Relaxed point defects in BeCN2 (I-4m2)

Each is one defect in a periodic cell, named by the atoms that it adds and removes. Nearby atoms may have rearranged, and its site needn't be the most stable one. Unless it was free, the lattice is the bulk crystal's, which may come from another functional.

Li in place of one Be atom (Be38C39LiN78, charge -1), relaxed in r2SCAN:
156
Lattice="-10.3946 4.4548 -4.2857 -8.9096 0 8.5713 0 8.9096 8.5713" pbc="T T T"
C -7.42 2.982 -2.153
C -10.395 6.077 -2.051
N -7.433 2.995 -0.93
N -10.4 5.915 -0.826
Be -8.928 3.01 -0.001
Be -5.957 2.977 -0.004
Be -11.872 5.925 0.019
Be -8.923 5.938 0.012
N -3.005 1.487 0.931
N -14.861 4.46 0.928
N -5.943 4.462 0.922
N -11.891 7.435 0.928
N -8.899 7.446 0.92
N -11.908 4.456 0.966
N -8.877 4.471 0.956
C -5.949 1.496 2.136
C -5.934 4.458 2.145
C -2.969 4.461 2.147
C -11.885 7.413 2.149
C -8.903 7.422 2.141
C -2.978 1.482 2.154
C -11.855 4.443 2.185
C -14.783 4.456 2.15
C -8.882 4.453 2.176
N -17.547 4.46 3.246
N -5.929 1.5 3.357
N -2.965 1.478 3.378
N -11.817 4.427 3.407
N -8.881 4.433 3.399
N -14.722 4.45 3.37
N -5.927 4.455 3.368
N -2.967 4.453 3.37
N -14.843 7.42 3.37
N -11.88 7.379 3.372
N -8.904 7.383 3.364
N -5.936 7.426 3.364
N -11.891 10.359 3.358
N -8.916 10.363 3.352
Be -7.44 1.473 4.271
Be -4.457 1.485 4.288
Be -13.294 4.444 4.306
Be -10.353 4.404 4.311
Be -7.405 4.44 4.298
Be -16.242 4.456 4.263
Be -4.447 4.453 4.289
Be -1.482 4.452 4.287
Be -16.335 7.421 4.287
Be -13.357 7.413 4.288
Be -10.389 7.351 4.275
Be -7.425 7.418 4.277
Be -4.45 7.426 4.287
Be -10.402 10.31 4.289
Be -7.435 10.403 4.272
N -10.373 2.926 5.228
N -13.34 2.958 5.224
N -7.411 2.956 5.211
N -4.454 2.974 5.21
N -16.296 5.94 5.204
N -13.334 5.938 5.221
N -10.371 5.886 5.211
N -7.408 5.937 5.197
N -4.452 5.94 5.206
N -1.484 5.941 5.197
N -10.398 8.796 5.184
N -13.368 8.906 5.2
N -7.435 8.909 5.181
N -4.461 8.905 5.211
N -10.402 11.616 5.309
C -13.354 2.964 6.447
C -7.418 2.973 6.435
C -4.451 2.969 6.433
C -16.327 5.941 6.426
C -13.356 5.942 6.442
C -10.394 5.923 6.431
C -4.456 5.942 6.429
C -1.49 5.929 6.421
C -7.418 5.953 6.419
C -16.34 8.917 6.421
C -13.378 8.913 6.422
C -10.42 8.862 6.403
C -7.457 8.922 6.404
C -4.519 8.91 6.434
C -13.376 11.884 6.434
C -10.384 2.953 6.45
C -10.403 11.757 6.504
N -1.745 8.909 7.543
N -7.427 5.972 7.641
N -16.343 8.917 7.645
N -13.387 8.918 7.646
N -10.435 8.942 7.623
N -7.477 8.937 7.625
N -13.367 2.975 7.67
N -10.394 3.003 7.672
N -7.42 3.007 7.657
N -16.345 5.944 7.651
N -13.374 5.943 7.665
N -4.461 5.943 7.652
N -10.41 5.967 7.652
N -4.567 8.916 7.655
N -13.36 11.889 7.658
N -10.404 11.93 7.729
Be -8.952 8.962 8.542
Li -8.903 0.006 8.57
Be -11.876 2.968 8.586
Be -8.904 3.062 8.595
Be -14.865 5.946 8.569
Be -2.971 5.946 8.572
Be -11.886 5.952 8.575
Be -8.917 6.013 8.556
Be -5.952 5.953 8.568
Be -17.828 8.917 8.566
Be -14.864 8.919 8.567
Be -11.899 8.927 8.562
Be -6.015 8.923 8.568
Be -3.057 8.912 8.559
Be -14.852 11.887 8.571
Be -11.872 11.9 8.585
N -8.936 7.494 9.447
N -11.879 4.467 9.495
N -5.942 4.463 9.484
N -8.908 4.581 9.487
N -14.857 7.433 9.489
N -11.889 7.438 9.479
N -5.986 7.433 9.481
N -3.012 7.424 9.497
N -17.827 10.407 9.477
N -14.857 10.4 9.491
N -11.897 10.391 9.492
N -8.921 10.419 9.463
N -5.982 10.405 9.484
N -8.9 1.752 9.61
C -8.913 4.524 10.707
C -14.85 7.43 10.712
C -11.894 7.427 10.703
C -5.95 7.428 10.705
C -8.925 7.455 10.669
C -17.827 10.392 10.7
C -14.851 10.398 10.715
C -11.895 10.391 10.715
C -8.918 10.416 10.685
N -8.915 4.451 11.929
N -11.893 7.412 11.925
N -8.915 7.399 11.888
N -5.929 7.422 11.926
N -14.846 10.394 11.938
N -11.89 10.398 11.938
N -8.913 10.423 11.906
Be -10.383 7.427 12.839
Be -7.444 7.438 12.835
Be -10.38 10.368 12.847
Be -13.357 10.392 12.864
N -10.372 8.893 13.691
N -7.457 8.908 13.683
N -16.306 11.88 13.767
C -10.528 8.899 14.917
C -7.288 8.91 14.907
